Relaxed structures from a DFT study of one Cl2 molecule on free-standing monolayer h-BN with a six-atom hole (one ring) whose 6 rim atoms each carry one H

They can include metastable forms, forms that only their symmetry keeps from distorting, and reference structures, such as a clean host or a free molecule. Many lattices were held, and may come from another functional. Learned potentials proposed many of the starting structures, and made any amorphous part.

A sheet (33 B, 2 Cl, 6 H and 33 N atoms), relaxed in r2SCAN+rVV10:
74
Lattice="14.9898 0 0 -7.4949 12.9816 0 0 0 14" pbc="T T F"
H 1.552 0.885 5.133
B 2.564 1.476 5.375
H 0.025 1.956 5.445
N 3.781 0.741 5.526
N 2.535 2.901 5.481
N 0.025 2.961 5.495
B 1.278 3.628 5.526
B 5.03 1.459 5.636
B -1.222 3.625 5.637
B 3.78 3.624 5.618
N 1.279 5.068 5.64
H -5.792 12.03 5.614
B -3.714 12.273 5.618
N 6.274 0.736 5.716
N 5.027 2.901 5.658
N 12.513 2.895 5.718
B 6.274 3.62 5.741
N -1.226 5.067 5.699
N 3.776 5.062 5.705
B 0.027 5.784 5.697
B 2.525 5.785 5.707
N -4.922 11.526 5.664
N -2.466 11.553 5.699
B -1.221 12.274 5.729
N 8.768 0.736 5.812
N 11.267 0.741 5.849
H 13.528 0.872 5.77
B 7.521 1.457 5.768
B 10.014 1.458 5.821
B 12.492 1.47 5.779
N 7.521 2.899 5.775
N 10.018 2.899 5.799
B 8.769 3.62 5.797
B 11.265 3.622 5.767
N 6.272 5.061 5.786
N 8.77 5.061 5.81
N 11.267 5.063 5.775
B -2.472 5.785 5.757
B 5.023 5.781 5.78
B 7.521 5.78 5.822
B 10.019 5.782 5.805
N -2.472 7.225 5.782
N 0.026 7.226 5.756
N 2.524 7.224 5.783
N 5.022 7.221 5.844
N 10.019 7.223 5.818
B -3.72 7.946 5.799
B -1.223 7.947 5.775
B 1.274 7.946 5.786
B 3.771 7.943 5.842
B 8.771 7.94 5.848
N -3.719 9.385 5.781
N -1.223 9.389 5.778
N 1.273 9.387 5.82
B -4.967 10.109 5.773
B -2.471 10.111 5.753
B 0.025 10.11 5.793
N 0.025 11.553 5.785
B 1.272 12.273 5.821
N 7.521 7.222 5.861
B 6.27 7.938 5.886
N 3.768 9.381 5.894
N 6.276 9.382 5.949
N 8.766 9.386 5.86
B 2.521 10.108 5.864
B 7.521 10.076 5.947
N 2.516 11.552 5.868
B 3.765 12.27 5.906
B 5.015 10.104 5.952
H 7.526 11.272 6.024
N 4.967 11.521 5.989
H 5.837 12.026 6.019
Cl 1.074 0.743 8.257
Cl 1.218 2.624 8.867

A sheet (33 B, 2 Cl, 6 H and 33 N atoms), relaxed in r2SCAN+rVV10:
74
Lattice="14.9898 0 0 -7.4949 12.9816 0 0 0 14" pbc="T T F"
Cl 7.017 11.827 4.997
H 6.014 11.696 5.817
H 1.514 0.858 6.882
B 2.547 1.455 6.941
H 0.021 1.937 6.926
N 3.77 0.72 6.986
B 5.023 1.441 7.025
N 0.02 2.943 6.972
N 2.53 2.884 6.968
N 5.022 2.884 7.043
B 1.272 3.611 6.993
B 3.776 3.609 7.035
N 6.27 0.719 7.062
N 8.764 0.719 7.146
B 7.516 1.44 7.102
N 7.517 2.884 7.113
N 12.507 2.88 7.145
B -1.227 3.61 7.072
B 6.269 3.605 7.107
B 8.763 3.606 7.147
B 11.259 3.608 7.147
N 11.261 5.049 7.147
N -1.23 5.053 7.102
N 1.277 5.054 7.062
N 3.775 5.05 7.105
B -2.476 5.77 7.143
B 0.023 5.769 7.099
B 2.523 5.77 7.118
N 0.024 7.212 7.137
N -1.225 9.372 7.147
B 0.023 10.093 7.15
N -4.93 11.496 7.131
N -2.471 11.534 7.097
N 0.022 11.536 7.127
H -5.798 12.006 7.127
B -3.726 12.249 7.059
B -1.227 12.256 7.089
B 10.008 1.443 7.186
N 10.012 2.884 7.155
N 6.27 5.047 7.177
N 8.765 5.048 7.185
B 5.021 5.769 7.191
B 7.517 5.766 7.24
B 10.014 5.769 7.189
N -2.476 7.21 7.173
N 2.523 7.21 7.192
N 10.014 7.211 7.242
B -3.722 7.929 7.229
B -1.225 7.931 7.154
B 1.273 7.93 7.174
N -3.722 9.367 7.247
N 1.275 9.373 7.191
B -2.476 10.092 7.158
N 2.513 11.536 7.243
B 1.267 12.257 7.165
N 11.261 0.724 7.273
H 13.522 0.863 7.33
B 12.489 1.458 7.251
N 5.022 7.209 7.302
B 3.768 7.925 7.294
B -4.969 10.092 7.326
B 2.521 10.091 7.268
B 3.752 12.258 7.341
N 7.517 7.206 7.37
B 6.267 7.92 7.442
B 8.769 7.923 7.373
N 3.77 9.365 7.373
N 4.961 11.506 7.495
N 8.773 9.364 7.551
B 5.009 10.077 7.558
N 6.267 9.354 7.694
H 5.781 12.019 7.787
B 7.542 9.957 7.96
Cl 7.615 11.428 9.003

A sheet (33 B, 2 Cl, 6 H and 33 N atoms), relaxed in r2SCAN+rVV10:
74
Lattice="14.9898 0 0 -7.4949 12.9816 0 0 0 14" pbc="T T F"
H 13.514 0.893 5.236
H 7.527 11.257 5.195
N 4.963 11.522 5.333
H 5.834 12.025 5.285
N 11.261 0.745 5.436
B 12.484 1.479 5.395
N 6.273 9.383 5.422
B 5.013 10.107 5.413
B 7.52 10.074 5.368
B 3.762 12.273 5.418
B 10.01 1.461 5.535
N 12.507 2.901 5.523
B 6.268 7.942 5.528
N 3.766 9.384 5.508
N 8.764 9.385 5.498
B 2.519 10.111 5.538
N 2.513 11.555 5.509
N 8.765 0.738 5.583
B 7.519 1.459 5.638
N 7.518 2.901 5.645
N 10.013 2.902 5.572
B -1.229 3.629 5.601
B 8.765 3.623 5.615
B 11.259 3.626 5.572
N -1.23 5.071 5.63
N 6.269 5.064 5.645
N 8.766 5.064 5.619
N 11.263 5.065 5.612
B -2.477 5.788 5.622
B 5.021 5.786 5.64
B 7.518 5.783 5.612
B 10.015 5.785 5.613
N -2.475 7.228 5.631
N 0.023 7.229 5.649
N 2.521 7.228 5.632
N 5.02 7.225 5.583
N 7.518 7.224 5.565
N 10.016 7.225 5.605
B -3.723 7.947 5.614
B -1.226 7.949 5.64
B 1.272 7.95 5.63
B 3.769 7.947 5.575
B 8.768 7.942 5.559
N -3.721 9.385 5.614
N -1.225 9.391 5.643
N 1.271 9.391 5.603
B -4.969 10.107 5.574
B -2.474 10.111 5.646
B 0.023 10.112 5.626
N -4.924 11.525 5.627
N 0.023 11.555 5.627
H -5.8 12.021 5.619
B 1.27 12.275 5.574
N 6.271 0.738 5.676
B 5.028 1.461 5.717
H 0.013 1.952 5.663
N 5.023 2.902 5.714
N 0.021 2.958 5.666
B 1.27 3.628 5.718
B 3.777 3.627 5.724
B 6.271 3.623 5.671
N 1.275 5.07 5.692
N 3.773 5.066 5.684
B 0.022 5.788 5.659
B 2.522 5.788 5.674
N -2.469 11.554 5.677
B -3.72 12.271 5.695
B -1.224 12.275 5.665
N 3.774 0.742 5.758
B 2.557 1.478 5.821
N 2.528 2.901 5.771
H 1.52 0.879 5.924
Cl 7.519 12.935 7.839
Cl 6.046 12.014 8.805

A sheet (33 B, 2 Cl, 6 H and 33 N atoms), relaxed in r2SCAN+rVV10:
74
Lattice="14.9898 0 0 -7.4949 12.9816 0 0 0 14" pbc="T T F"
H 13.551 0.891 4.724
H 7.547 11.288 4.721
H 5.865 12.04 4.68
N 11.289 0.757 4.783
B 10.036 1.476 4.834
B 12.516 1.488 4.786
N 12.536 2.912 4.848
N 7.546 7.237 4.85
B 6.297 7.952 4.834
N 3.795 9.398 4.844
N 6.301 9.397 4.783
N 8.79 9.399 4.842
B 5.043 10.11 4.798
B 7.547 10.093 4.782
N 4.997 11.539 4.787
N 2.542 11.569 4.843
B 3.783 12.293 4.797
N 6.299 0.751 4.928
N 8.792 0.751 4.866
B 7.545 1.473 4.898
N 5.051 2.915 4.948
N 7.546 2.914 4.896
N 10.041 2.915 4.85
B -1.199 3.642 4.901
B 6.298 3.636 4.915
B 8.792 3.636 4.874
B 11.288 3.639 4.858
N -1.201 5.084 4.903
N 1.304 5.084 4.942
N 3.801 5.079 4.932
N 6.297 5.076 4.897
N 8.794 5.077 4.874
N 11.291 5.078 4.875
B -2.448 5.801 4.889
B 0.051 5.801 4.922
B 2.55 5.8 4.928
B 5.048 5.797 4.9
B 7.546 5.795 4.874
B 10.043 5.798 4.873
N -2.447 7.241 4.895
N 0.052 7.243 4.916
N 2.55 7.241 4.904
N 5.048 7.237 4.867
N 10.044 7.238 4.873
B -3.695 7.96 4.886
B -1.197 7.962 4.908
B 1.3 7.962 4.906
B 3.797 7.957 4.873
B 8.796 7.955 4.855
N -3.692 9.398 4.897
N -1.196 9.404 4.913
N 1.3 9.404 4.894
B -4.94 10.122 4.891
B -2.445 10.124 4.916
B 0.051 10.125 4.904
B 2.547 10.124 4.862
N -4.894 11.538 4.939
N -2.44 11.567 4.935
N 0.051 11.568 4.901
B -1.196 12.289 4.924
B 1.295 12.29 4.871
N 3.801 0.756 4.98
H 1.542 0.89 5.038
B 2.577 1.487 5.003
B 5.054 1.474 4.954
H 0.051 1.968 4.97
N 2.556 2.913 4.984
N 0.05 2.974 4.956
B 1.301 3.642 4.965
B 3.804 3.639 4.956
H -5.765 12.041 4.951
B -3.69 12.286 4.956
Cl 5.519 11.852 7.377
Cl 6.008 12.148 9.32
